Relaxed structures from a DFT study of an O vacancy near the interface of amorphous HfO2 on amorphous Al2O3

They can include metastable forms and reference structures, such as a clean host or a free molecule. Learned potentials proposed many of the starting structures, and made any amorphous part.

A reaction's end (Al52HHf40O157, charge +1), relaxed in r2SCAN:
250
Lattice="11 0 0 0 11 0 0 0 23.3476" pbc="T T T"
Al 7.792 5.735 0
Al 3.31 7.171 0.023
O 0.763 4.523 0.154
Hf 0.055 6.56 0.255
Hf 1.198 9.511 0.341
Hf 4.701 2.298 0.446
O 2.425 0.175 0.534
O 9.679 3.084 0.514
O 3.763 5.464 0.529
O 7.122 7.257 0.637
Hf 8.177 1.849 0.817
Hf 4.519 9.997 0.98
Hf 8.068 8.946 1.089
O 1.751 7.615 1.167
O 10.055 8.236 1.155
O 4.428 7.837 1.328
O 8.601 10.985 1.473
O 7.485 4.972 1.597
O 0.995 1.945 1.678
Hf 5.365 5.829 1.848
O 6.319 9.831 1.805
O 4.412 1.153 2.014
O 5.066 3.764 1.954
O 10.189 5.645 2.017
Hf 0.074 3.772 2.152
O 0.882 9.873 2.351
O 7.065 1.771 2.622
O 3.438 9.939 2.663
Hf 2.348 0.728 2.753
O 1.653 4.415 3.032
Hf 2.895 8 3.071
Hf 10.662 8.35 3.15
O 8.443 9.039 3.172
Hf 8.439 5.268 3.336
O 3.909 6.285 3.32
Hf 7.383 10.896 3.368
O 9.545 3.482 3.535
O 6.598 6.463 3.498
Hf 5.285 2.635 3.656
O 1.174 7.189 3.696
O 3.475 1.833 4.135
O 9.42 6.968 4.185
O 7.084 3.975 4.346
O 1.25 0.871 4.436
O 8.96 0.568 4.484
O 4.505 4.227 4.604
Hf 2.602 5.158 4.591
Hf 7.459 7.937 4.735
O 6.349 9.754 4.725
O 3.2 8.512 4.97
O 10.766 9.167 4.981
Hf 8.384 2.517 5.051
O 6.445 1.563 5.15
Hf 10.756 0.119 5.467
O 1.89 3.518 5.561
Hf 5.719 5.553 5.622
O 7.746 6.053 5.756
O 5.751 7.584 5.864
O 1.317 6.051 6.033
Hf 4.634 9.281 6.01
O 4.17 0.263 6.072
Hf 2.622 1.636 6.086
O 10.039 5.085 6.123
Hf 10.515 7.183 6.082
O 10.282 2.095 6.184
O 8.572 8.609 6.229
O 3.805 5.859 6.443
O 1.414 0.03 6.817
O 8.089 3.176 6.913
O 4.328 2.818 6.986
Hf 0.619 4.133 7
Hf 5.651 1.245 7.156
O 0.914 8.208 7.304
O 9.895 10.628 7.4
O 7.723 0.818 7.494
O 6.263 5.014 7.517
Hf 8.41 5.114 7.488
Hf 2.562 6.946 7.614
Hf 7.916 9.831 7.591
O 5.868 10.122 7.685
O 1.59 2.441 7.826
O 3.692 8.691 7.84
O 9.589 6.925 7.863
Hf 9.414 1.802 8.077
Hf 0.633 9.941 8.321
O 10.056 3.808 8.422
O 1.462 5.37 8.398
Hf 4.86 4.031 8.597
O 3.84 0.795 8.651
O 5.989 2.358 8.903
O 4.071 5.919 9.243
O 10.995 0.823 9.364
O 8.41 9.249 9.379
Hf 4.302 9.948 9.387
O 8.373 5.483 9.547
Hf 2.203 1.683 9.596
O 3.16 3.535 9.676
O 2.114 10.328 9.74
Hf 9.447 7.322 9.87
O 10.998 8.694 9.893
O 8.85 2.168 9.998
O 2.227 7.33 10.002
O 5.811 8.44 9.98
Hf 2.137 5.243 10.272
O 5.875 10.941 10.399
O 0.775 3.766 10.546
Hf 9.565 4.048 10.519
O 5.594 3.985 10.768
Hf 4.527 7.154 10.797
Hf 5.617 1.893 10.855
O 10.557 6.022 11.009
Hf 7.254 9.59 11.063
O 3.732 1.495 11.226
O 3.671 8.984 11.215
Hf 10.187 0.839 11.279
Hf 1.547 8.963 11.264
O 8.352 7.835 11.477
O 1.291 1.43 11.582
O 8.254 0.253 11.773
O 8.214 4.402 12.035
Al 6.485 4.743 12.041
O 3.241 5.904 11.984
O 6.092 6.484 12.025
O 10.167 2.688 12.122
O 10.989 10.106 12.096
Al 0.875 3.158 12.208
Al 2.759 1.18 12.699
O 6.473 2.057 12.692
Al 10.759 6.341 12.787
Al 7.46 7.298 12.961
O 6.831 9.066 13
O 0.671 4.764 13.131
O 2.135 10.419 13.208
Al 8.122 1.307 13.325
O 2.263 2.883 13.342
O 4.259 0.61 13.629
O 8.993 6.3 13.562
Al 2.974 6.497 13.597
O 9.819 0.706 13.698
O 6.547 4.56 13.846
Al 0.332 10.646 13.868
Al 8.345 4.523 13.952
O 3.566 8.142 13.975
Al 5.632 1.518 14.18
Al 3.589 9.995 14.248
O 8.626 2.792 14.297
O 7.019 0.446 14.529
Al 1.498 3.958 14.65
O 4.346 5.795 14.558
Al 6.836 9.681 14.664
H 1.105 6.391 14.848
O 6.717 7.264 14.751
O 0.881 1.209 14.874
Al 10.206 2.088 14.915
O 1.946 5.914 15.077
Al 4.91 7.526 15.057
Al 5.405 4.541 15.16
O 10.835 9.639 15.239
O 5.171 9.455 15.3
O 5.234 2.741 15.419
O 10.842 3.782 15.365
O 8.231 9.138 15.609
O 8.428 5.174 15.802
O 3.089 10.802 15.768
Al 8.213 7.253 15.861
Al 2.206 1.334 16.032
O 2.44 3.219 15.978
O 10.005 7.047 16.196
O 9.666 1.194 16.338
Al 9.31 10.396 16.356
Al 10.254 5.158 16.454
Al 0.041 8.454 16.535
O 4.238 7.298 16.704
O 5.853 4.88 16.886
Al 2.38 6.321 16.951
Al 4.326 10.295 17.021
Al 5.532 2.347 17.194
O 1.619 7.94 17.187
Al 7.635 4.656 17.334
O 0.786 5.503 17.316
O 5.341 0.672 17.405
O 7.265 2.84 17.364
O 7.35 7.145 17.464
Al 8.529 1.641 17.575
O 8.002 10.97 17.591
O 2.516 1.555 17.732
O 10.323 9.678 17.655
Al 2.562 3.385 17.789
Al 5.603 7.59 17.82
O 9.628 4.394 17.959
O 3.231 5.153 17.963
O 5.492 9.299 18.013
O 2.939 10.091 18.203
O 4.444 3.139 18.424
Al 4.956 4.942 18.498
Al 2.099 8.694 18.725
Al 6.815 10.282 18.665
O 1.178 3.541 18.932
Al 0.182 5.046 19.017
O 9.143 2.057 19.142
O 7.623 5.12 19.065
O 5.332 6.568 19.185
Al 10.681 10.389 19.248
Al 2.686 0.525 19.259
Al 8.005 6.992 19.261
O 0.851 0.652 19.534
O 9.727 6.905 19.493
O 7.619 8.882 19.476
Al 8.837 3.848 19.6
O 0.672 9.011 19.709
O 1.131 6.276 19.937
O 3.075 7.93 19.937
O 6.701 0.448 20.085
Al 0.988 2.321 20.201
O 2.747 2.008 20.286
O 5.367 4.437 20.293
Al 3.98 3.215 20.418
O 9.443 10.789 20.404
Al 8.265 1.286 20.54
O 10.296 4.237 20.545
Al 10.999 7.56 20.466
O 3.785 10.66 20.535
Al 2.699 6.321 20.781
O 7.854 3.057 20.873
Al 5.737 6.106 21.004
O 7.275 7.001 20.992
O 2.986 4.544 21.124
Al 3.989 8.902 21.147
Al 7.256 8.745 21.195
Al 5.291 0.321 21.263
O 5.079 2.251 21.433
O 5.67 9.393 21.539
Al 6.4 3.5 21.662
O 4.331 6.981 21.718
O 0.485 2.422 21.914
O 0.065 8.09 22.174
Al 9.539 10.64 22.153
O 8.47 1.022 22.318
Al 10.387 3.883 22.36
O 6.408 5.115 22.422
O 1.943 6.363 22.422
O 8.388 9.315 22.438
O 9.451 5.547 22.722
O 3.12 8.98 22.777
Al 2.513 4.578 22.906
O 0.082 10.965 22.891
O 5.178 0.404 23.042
O 2.836 2.813 23.229
Al 1.356 1.565 23.286
O 6.63 2.741 23.312

A reaction's end (Al52HHf40O157, charge +1), relaxed in r2SCAN:
250
Lattice="11 0 0 0 11 0 0 0 23.3476" pbc="T T T"
Al 3.319 7.148 0.039
O 0.761 4.5 0.162
Hf 0.061 6.536 0.265
Hf 1.204 9.48 0.339
Hf 4.699 2.267 0.446
O 9.676 3.067 0.52
O 3.764 5.438 0.549
O 2.432 0.147 0.554
O 7.12 7.245 0.639
Hf 8.174 1.83 0.823
Hf 4.511 9.979 1.006
Hf 8.07 8.927 1.095
O 1.756 7.596 1.19
O 10.05 8.205 1.169
O 4.424 7.812 1.358
O 8.594 10.969 1.493
O 7.484 4.964 1.604
O 0.982 1.915 1.681
Hf 5.372 5.794 1.849
O 6.317 9.806 1.816
O 4.417 1.113 2.022
O 5.067 3.728 1.964
O 10.186 5.612 2.03
Hf 0.056 3.738 2.144
O 0.877 9.865 2.351
O 7.071 1.752 2.651
O 3.44 9.904 2.716
Hf 2.33 0.69 2.755
O 1.657 4.386 3.009
Hf 2.898 7.964 3.104
Hf 10.659 8.35 3.156
O 8.442 9.024 3.184
Hf 8.451 5.259 3.345
O 3.914 6.249 3.344
Hf 7.371 10.868 3.373
O 9.535 3.46 3.543
O 6.599 6.443 3.507
Hf 5.274 2.591 3.663
O 1.159 7.177 3.7
O 3.453 1.804 4.128
O 9.429 6.966 4.188
O 1.229 0.828 4.437
O 7.068 3.959 4.351
O 8.937 0.533 4.514
O 4.502 4.198 4.597
Hf 2.599 5.081 4.557
Hf 7.471 7.919 4.748
O 6.336 9.719 4.733
Hf 8.363 2.49 5.048
O 3.207 8.381 5.048
O 10.77 9.147 5.005
O 6.422 1.547 5.186
Hf 10.738 0.101 5.49
O 1.847 3.476 5.537
Hf 5.77 5.513 5.578
O 7.785 6.014 5.72
O 5.742 7.525 5.87
O 1.41 6.055 6.026
Hf 4.643 9.256 6.027
O 4.135 0.217 6.089
Hf 2.593 1.595 6.071
O 10.104 5.112 6.135
Hf 10.558 7.187 6.096
O 10.283 2.072 6.189
O 8.558 8.606 6.247
O 3.896 5.595 6.664
O 1.393 0.003 6.834
O 4.254 2.765 6.891
O 8.127 3.178 6.898
Hf 0.646 4.114 7.02
Hf 5.601 1.232 7.214
O 0.926 8.194 7.352
O 9.878 10.642 7.43
O 6.327 4.999 7.494
Hf 8.446 5.113 7.488
O 7.682 0.843 7.578
Hf 2.61 6.922 7.587
Hf 7.905 9.85 7.602
O 5.859 10.101 7.689
O 1.609 2.424 7.839
O 9.599 6.936 7.868
O 3.716 8.658 7.864
Hf 9.403 1.813 8.084
Hf 4.701 4.155 8.342
O 10.064 3.827 8.424
O 1.536 5.318 8.394
Hf 0.627 9.957 8.366
O 3.862 0.789 8.699
O 5.884 2.52 8.837
O 4.02 6.01 9.309
O 0.006 0.835 9.386
O 8.367 9.262 9.387
Hf 4.299 9.915 9.439
O 8.34 5.501 9.544
Hf 2.18 1.678 9.642
H 1.007 7.484 9.597
O 3.23 3.53 9.676
O 1.942 7.31 9.831
O 2.107 10.327 9.772
Hf 9.357 7.332 9.883
O 10.948 8.697 9.939
O 8.873 2.194 10.008
O 5.828 8.474 10.033
Hf 2.173 5.188 10.306
O 5.84 0.008 10.431
O 0.839 3.703 10.52
Hf 9.573 4.089 10.533
Hf 5.491 2.036 10.786
O 5.538 4.084 10.887
O 10.546 6.02 10.94
Hf 4.696 7.085 10.902
Hf 7.244 9.676 11.098
O 3.612 8.822 11.161
Hf 10.167 0.912 11.304
O 3.656 1.514 11.261
Hf 1.491 9.026 11.434
O 8.378 7.919 11.518
O 1.25 1.437 11.647
O 8.25 0.31 11.784
O 8.258 4.429 12.046
O 3.177 6.051 11.963
O 10.172 2.762 12.133
Al 6.537 4.73 12.118
O 6.213 6.497 12.09
O 10.948 10.149 12.116
Al 0.88 3.207 12.239
O 6.413 2.087 12.642
Al 10.827 6.428 12.733
Al 2.713 1.227 12.757
O 0.717 4.853 13.041
Al 7.544 7.356 13.017
O 6.829 9.116 13.018
O 2.116 10.375 13.179
Al 8.082 1.367 13.326
O 2.261 2.947 13.359
O 9.074 6.336 13.55
O 4.19 0.643 13.676
O 9.801 0.756 13.684
Al 2.92 6.499 13.682
O 6.627 4.582 13.894
Al 0.297 10.683 13.884
Al 8.419 4.571 13.984
O 3.546 8.164 13.993
Al 5.586 1.567 14.153
O 8.621 2.821 14.299
Al 3.566 9.993 14.276
O 6.984 0.507 14.515
O 4.45 5.858 14.463
Al 1.532 4.096 14.677
Al 6.832 9.745 14.681
O 0.888 1.202 14.837
O 6.774 7.313 14.764
Al 10.211 2.128 14.901
Al 4.941 7.554 15.036
O 2.019 5.817 15.083
Al 5.436 4.595 15.157
O 10.82 9.654 15.232
O 10.829 3.835 15.293
O 5.169 9.494 15.29
O 5.214 2.801 15.39
O 8.225 9.198 15.627
O 8.441 5.21 15.811
O 3.03 10.763 15.788
Al 8.219 7.313 15.912
Al 2.184 1.324 16.044
O 2.382 3.178 15.992
O 9.99 7.087 16.225
O 9.679 1.22 16.331
Al 10.252 5.193 16.434
Al 9.337 10.417 16.37
Al 0.072 8.456 16.513
O 4.323 7.327 16.682
Al 2.299 6.254 16.831
O 5.87 4.89 16.894
Al 4.332 10.294 17.015
Al 5.52 2.381 17.158
O 1.639 7.916 17.163
O 5.301 0.711 17.317
Al 7.657 4.653 17.34
O 0.742 5.493 17.343
O 7.261 2.842 17.357
O 7.369 7.171 17.501
Al 8.537 1.66 17.572
O 10.36 9.69 17.649
O 8.029 10.983 17.616
O 2.497 1.532 17.75
Al 2.55 3.373 17.784
Al 5.622 7.614 17.83
O 9.604 4.371 17.938
O 3.211 5.161 17.908
O 5.534 9.333 18.028
O 2.966 10.06 18.223
O 4.428 3.151 18.417
Al 4.923 4.966 18.468
Al 2.122 8.647 18.707
Al 6.881 10.253 18.7
O 1.18 3.534 18.95
Al 0.174 5.038 19.027
O 7.632 5.12 19.079
O 9.142 2.055 19.15
O 5.329 6.574 19.19
Al 2.695 0.5 19.265
Al 8.022 6.971 19.281
Al 10.703 10.369 19.253
O 9.742 6.875 19.519
O 7.664 8.864 19.514
O 0.865 0.628 19.564
Al 8.833 3.84 19.603
O 0.689 8.981 19.699
O 1.136 6.248 19.965
O 3.075 7.911 19.96
O 6.713 0.433 20.098
Al 1.008 2.302 20.206
O 2.763 1.989 20.295
O 5.373 4.427 20.284
Al 3.993 3.203 20.401
O 9.459 10.781 20.408
Al 8.276 1.279 20.547
Al 0.019 7.544 20.474
O 10.287 4.229 20.552
O 3.788 10.641 20.558
Al 2.704 6.301 20.795
O 7.861 3.047 20.891
Al 5.736 6.089 20.999
O 7.28 6.977 21.014
O 2.999 4.524 21.138
Al 7.265 8.718 21.221
Al 3.994 8.884 21.157
Al 5.298 0.3 21.27
O 5.081 2.237 21.441
O 5.679 9.371 21.546
Al 6.397 3.487 21.664
O 4.337 6.961 21.738
O 0.487 2.407 21.918
O 0.087 8.08 22.19
Al 9.553 10.627 22.153
O 8.481 1.005 22.329
Al 10.385 3.865 22.355
O 6.398 5.097 22.435
O 1.95 6.339 22.444
O 8.404 9.301 22.453
O 9.454 5.535 22.736
O 3.131 8.959 22.799
Al 2.517 4.553 22.913
O 0.095 10.95 22.899
O 5.179 0.374 23.053
O 2.832 2.786 23.246
Al 1.353 1.537 23.287
O 6.629 2.719 23.322
Al 7.788 5.723 23.345

A reaction's end (Al52HHf40O157, charge +1), relaxed in r2SCAN:
250
Lattice="11 0 0 0 11 0 0 0 23.3476" pbc="T T T"
Al 3.324 7.165 0.024
O 0.773 4.518 0.151
Hf 0.066 6.555 0.253
Hf 1.222 9.506 0.332
Hf 4.717 2.287 0.443
O 2.447 0.171 0.534
O 9.689 3.082 0.508
O 3.767 5.459 0.539
O 7.131 7.267 0.61
Hf 8.191 1.843 0.812
Hf 4.53 9.992 0.984
Hf 8.079 8.945 1.096
O 1.765 7.614 1.164
O 10.063 8.228 1.155
O 4.438 7.832 1.334
O 8.61 10.985 1.48
O 7.489 4.986 1.582
O 1.004 1.939 1.673
Hf 5.374 5.822 1.841
O 6.328 9.825 1.814
O 4.424 1.149 2.017
O 5.077 3.759 1.952
O 10.194 5.636 2.011
Hf 0.078 3.766 2.145
O 0.896 9.878 2.341
O 7.076 1.775 2.625
O 3.451 9.937 2.67
Hf 2.354 0.725 2.753
O 1.657 4.414 3.025
Hf 2.905 7.999 3.071
Hf 10.673 8.368 3.144
O 8.453 9.047 3.174
Hf 8.446 5.271 3.319
O 3.92 6.285 3.329
Hf 7.39 10.902 3.367
O 9.545 3.48 3.524
O 6.603 6.473 3.485
Hf 5.286 2.634 3.657
O 1.177 7.196 3.683
O 3.476 1.831 4.136
O 9.422 6.974 4.17
O 7.085 3.985 4.336
O 1.248 0.877 4.433
O 8.957 0.579 4.495
O 4.498 4.223 4.608
Hf 2.596 5.162 4.583
Hf 7.456 7.943 4.725
O 6.359 9.77 4.737
Hf 8.378 2.529 5.045
O 3.192 8.513 4.977
O 10.765 9.183 4.972
O 6.44 1.577 5.159
Hf 10.757 0.132 5.471
O 1.888 3.522 5.557
Hf 5.702 5.567 5.606
O 7.734 6.069 5.747
O 5.746 7.598 5.853
O 1.293 6.061 6.008
Hf 4.63 9.293 6.009
O 4.163 0.273 6.082
Hf 2.618 1.644 6.089
O 10.02 5.081 6.097
Hf 10.49 7.187 6.063
O 10.284 2.118 6.19
O 8.578 8.613 6.218
O 3.79 5.887 6.435
O 1.405 0.04 6.822
O 8.08 3.179 6.912
O 4.325 2.821 7.002
Hf 0.596 4.129 6.976
Hf 5.641 1.253 7.171
O 0.886 8.225 7.284
O 9.88 10.648 7.402
O 7.711 0.835 7.509
O 6.246 5.013 7.489
Hf 8.391 5.119 7.467
Hf 2.526 6.984 7.572
Hf 7.898 9.849 7.563
O 5.856 10.125 7.691
O 1.576 2.447 7.829
O 9.576 6.917 7.844
O 3.674 8.706 7.825
Hf 9.404 1.821 8.083
Hf 0.61 9.952 8.328
O 10.046 3.835 8.421
O 1.465 5.374 8.358
Hf 4.887 4.032 8.618
O 3.832 0.798 8.672
O 5.988 2.355 8.932
O 4.117 5.891 9.332
O 10.98 0.841 9.373
O 8.341 9.257 9.361
Hf 4.246 9.939 9.404
O 8.307 5.498 9.516
Hf 2.186 1.665 9.592
O 3.168 3.511 9.647
O 2.083 10.341 9.73
Hf 9.371 7.349 9.831
O 10.957 8.69 9.872
O 8.857 2.198 10.005
O 2.249 7.33 9.957
O 5.734 8.441 10.021
Hf 2.19 5.242 10.189
O 5.807 10.941 10.426
Hf 9.546 4.115 10.513
O 0.78 3.843 10.562
O 5.572 3.984 10.799
Hf 5.566 1.898 10.885
Hf 4.462 7.187 10.872
O 10.434 6.063 10.987
Hf 7.214 9.622 11.065
Hf 10.142 0.903 11.284
O 3.682 1.516 11.269
Hf 1.465 8.952 11.298
O 3.592 9.003 11.253
O 8.294 7.856 11.474
O 1.255 1.472 11.602
O 8.209 0.29 11.765
O 8.199 4.446 12.024
Al 6.47 4.766 12.049
O 10.148 2.77 12.133
O 3.019 5.94 12.101
O 6.03 6.502 12.06
O 10.951 10.157 12.056
Al 0.85 3.174 12.19
Al 2.703 1.221 12.744
O 6.419 2.064 12.715
H 1.402 5.357 12.667
Al 10.592 6.644 12.719
O 0.607 4.925 13.049
Al 7.405 7.339 12.976
O 6.794 9.111 13.001
O 2.099 10.421 13.188
Al 8.078 1.335 13.335
O 2.197 2.998 13.348
O 8.942 6.368 13.559
O 4.171 0.676 13.716
O 9.803 0.744 13.659
O 6.567 4.588 13.839
Al 3.02 6.481 13.787
Al 0.31 10.662 13.842
Al 8.348 4.553 13.944
O 3.536 8.162 14.03
Al 5.591 1.542 14.228
O 8.609 2.815 14.287
Al 3.534 10.003 14.265
O 7 0.478 14.54
O 4.486 5.886 14.572
Al 6.836 9.715 14.677
O 0.884 1.204 14.839
Al 1.559 4.016 14.761
O 6.741 7.34 14.765
Al 10.206 2.112 14.879
O 2.026 5.755 15.083
Al 4.945 7.603 15.099
Al 5.47 4.598 15.184
O 10.821 9.65 15.208
O 10.837 3.821 15.266
O 5.167 9.509 15.293
O 5.238 2.823 15.409
O 8.236 9.182 15.616
O 8.417 5.19 15.784
O 2.999 10.71 15.802
Al 8.22 7.297 15.876
O 2.419 3.122 16.021
Al 2.17 1.267 16.068
O 9.996 7.065 16.184
O 9.67 1.216 16.311
Al 10.236 5.176 16.41
Al 9.341 10.411 16.353
Al 0.07 8.447 16.486
O 4.334 7.381 16.735
Al 2.268 6.223 16.844
O 5.887 4.892 16.917
Al 4.34 10.272 17.01
O 1.633 7.893 17.144
O 5.267 0.722 17.23
Al 5.522 2.384 17.17
Al 7.672 4.644 17.348
O 0.722 5.465 17.329
O 7.262 2.833 17.376
O 7.393 7.168 17.492
Al 8.545 1.653 17.57
O 10.37 9.684 17.629
O 8.041 10.975 17.613
O 2.482 1.498 17.77
Al 2.567 3.334 17.812
O 9.582 4.348 17.904
O 3.212 5.149 17.9
Al 5.657 7.632 17.857
O 5.572 9.356 18.042
O 2.985 10.042 18.231
O 4.424 3.143 18.423
Al 4.925 4.971 18.475
Al 2.134 8.628 18.688
Al 6.937 10.227 18.724
O 1.174 3.526 18.944
Al 0.169 5.041 19.028
O 9.167 2.045 19.144
O 7.647 5.117 19.086
O 5.349 6.577 19.198
Al 10.711 10.356 19.243
Al 2.702 0.479 19.282
Al 8.051 6.951 19.28
O 9.777 6.833 19.488
O 7.705 8.836 19.525
O 0.873 0.609 19.584
Al 8.84 3.827 19.595
O 0.696 8.964 19.671
O 1.161 6.245 19.939
O 3.09 7.91 19.949
O 6.733 0.428 20.087
Al 1.011 2.293 20.203
O 2.767 1.99 20.29
O 5.378 4.428 20.274
Al 3.998 3.202 20.408
O 9.464 10.768 20.395
Al 8.293 1.276 20.541
O 10.289 4.232 20.54
Al 0.036 7.533 20.459
O 3.807 10.644 20.557
Al 2.721 6.306 20.785
O 7.862 3.037 20.87
Al 5.75 6.088 20.997
O 7.307 6.962 21.018
O 3.01 4.53 21.13
Al 4.011 8.885 21.146
Al 7.285 8.701 21.235
Al 5.318 0.303 21.264
O 5.097 2.235 21.425
O 5.699 9.371 21.531
Al 6.409 3.486 21.653
O 4.353 6.969 21.729
O 0.499 2.421 21.913
Al 9.567 10.627 22.143
O 0.081 8.083 22.164
O 8.502 1.011 22.316
Al 10.397 3.879 22.352
O 6.404 5.095 22.423
O 1.958 6.354 22.424
O 8.416 9.31 22.451
O 9.463 5.545 22.718
O 3.143 8.973 22.779
Al 2.526 4.569 22.907
O 0.106 10.96 22.885
O 5.205 0.39 23.045
O 2.851 2.805 23.233
Al 1.372 1.56 23.282
O 6.644 2.728 23.307
Al 7.795 5.741 23.322
